Relaxed structures: CrRu3

In CrRu3, a fraction x of the Cr atoms was replaced by Mo. Every composition used one cell of 8 atoms with 2 of these sites, and the atoms and the lattice relaxed.

CrRu3 (P63/mmc), relaxed in r2SCAN (our DFT code):
{"group": "P6_3/mmc", "cell": {"a": 5.352, "c": 4.201}, "sites": [["Cr", "2c", "1/3", "2/3", 0.25], ["Ru", "6h", 0.1701, 0.3401, 0.75]]}

CrRu3 (P63/mmc), relaxed in LDA (VASP):
{"group": "P6_3/mmc", "cell": {"a": 5.296, "c": 4.165}, "sites": [["Cr", "2c", "1/3", "2/3", 0.25], ["Ru", "6h", 0.1699, 0.3397, 0.75]]}

CrRu3 (P63/mmc), relaxed in MS0 (VASP):
{"group": "P6_3/mmc", "cell": {"a": 5.334, "c": 4.187}, "sites": [["Cr", "2c", "1/3", "2/3", 0.25], ["Ru", "6h", 0.1699, 0.3397, 0.75]]}

CrRu3 (P63/mmc), relaxed in LAK (VASP):
{"group": "P6_3/mmc", "cell": {"a": 5.429, "c": 4.246}, "sites": [["Cr", "2c", "1/3", "2/3", 0.25], ["Ru", "6h", 0.1708, 0.3415, 0.75]]}

CrRu3 (P63/mmc), relaxed in HSE06 (our DFT code):
{"group": "P6_3/mmc", "cell": {"a": 5.329, "c": 4.148}, "sites": [["Cr", "2c", "1/3", "2/3", 0.25], ["Ru", "6h", 0.1707, 0.3415, 0.75]]}

CrMoRu6 (P-6m2), relaxed in PBEsol (our DFT code):
{"group": "P-6m2", "cell": {"a": 5.386, "c": 4.25}, "sites": [["Cr", "1d", "1/3", "2/3", 0.5], ["Mo", "1a", 0, 0, 0], ["Ru", "3j", 0.0077, 0.5038, 0], ["Ru", "3k", 0.3355, 0.1678, 0.5]]}

CrMoRu6 (P-6m2), relaxed in LDA (VASP):
{"group": "P-6m2", "cell": {"a": 5.36, "c": 4.227}, "sites": [["Cr", "1d", "1/3", "2/3", 0.5], ["Mo", "1a", 0, 0, 0], ["Ru", "3j", 0.0079, 0.5039, 0], ["Ru", "3k", 0.3358, 0.1679, 0.5]]}

CrMoRu6 (P-6m2), relaxed in MS0 (VASP):
{"group": "P-6m2", "cell": {"a": 5.396, "c": 4.255}, "sites": [["Cr", "1d", "1/3", "2/3", 0.5], ["Mo", "1a", 0, 0, 0], ["Ru", "3j", 0.0078, 0.5039, 0], ["Ru", "3k", 0.3357, 0.1678, 0.5]]}

CrMoRu6 (P-6m2), relaxed in LAK (VASP):
{"group": "P-6m2", "cell": {"a": 5.495, "c": 4.313}, "sites": [["Cr", "1d", "1/3", "2/3", 0.5], ["Mo", "1a", 0, 0, 0], ["Ru", "3j", 0.0105, 0.5052, 0], ["Ru", "3k", 0.3352, 0.1676, 0.5]]}

CrMoRu6 (P-6m2), relaxed in HSE06 (our DFT code):
{"group": "P-6m2", "cell": {"a": 5.384, "c": 4.224}, "sites": [["Cr", "1d", "1/3", "2/3", 0.5], ["Mo", "1a", 0, 0, 0], ["Ru", "3j", 0.0089, 0.5045, 0], ["Ru", "3k", 0.3349, 0.1674, 0.5]]}

MoRu3 (P63/mmc), relaxed in r2SCAN (our DFT code):
{"group": "P6_3/mmc", "cell": {"a": 5.463, "c": 4.324}, "sites": [["Mo", "2c", "1/3", "2/3", 0.25], ["Ru", "6h", 0.1666, 0.3333, 0.75]]}

MoRu3 (P63/mmc), relaxed in MS0 (VASP):
{"group": "P6_3/mmc", "cell": {"a": 5.444, "c": 4.322}, "sites": [["Mo", "2c", "1/3", "2/3", 0.25], ["Ru", "6h", 0.1663, 0.3326, 0.75]]}

MoRu3 (P63/mmc), relaxed in HSE06 (our DFT code):
{"group": "P6_3/mmc", "cell": {"a": 5.426, "c": 4.296}, "sites": [["Mo", "2c", "1/3", "2/3", 0.25], ["Ru", "6h", 0.1664, 0.3328, 0.75]]}
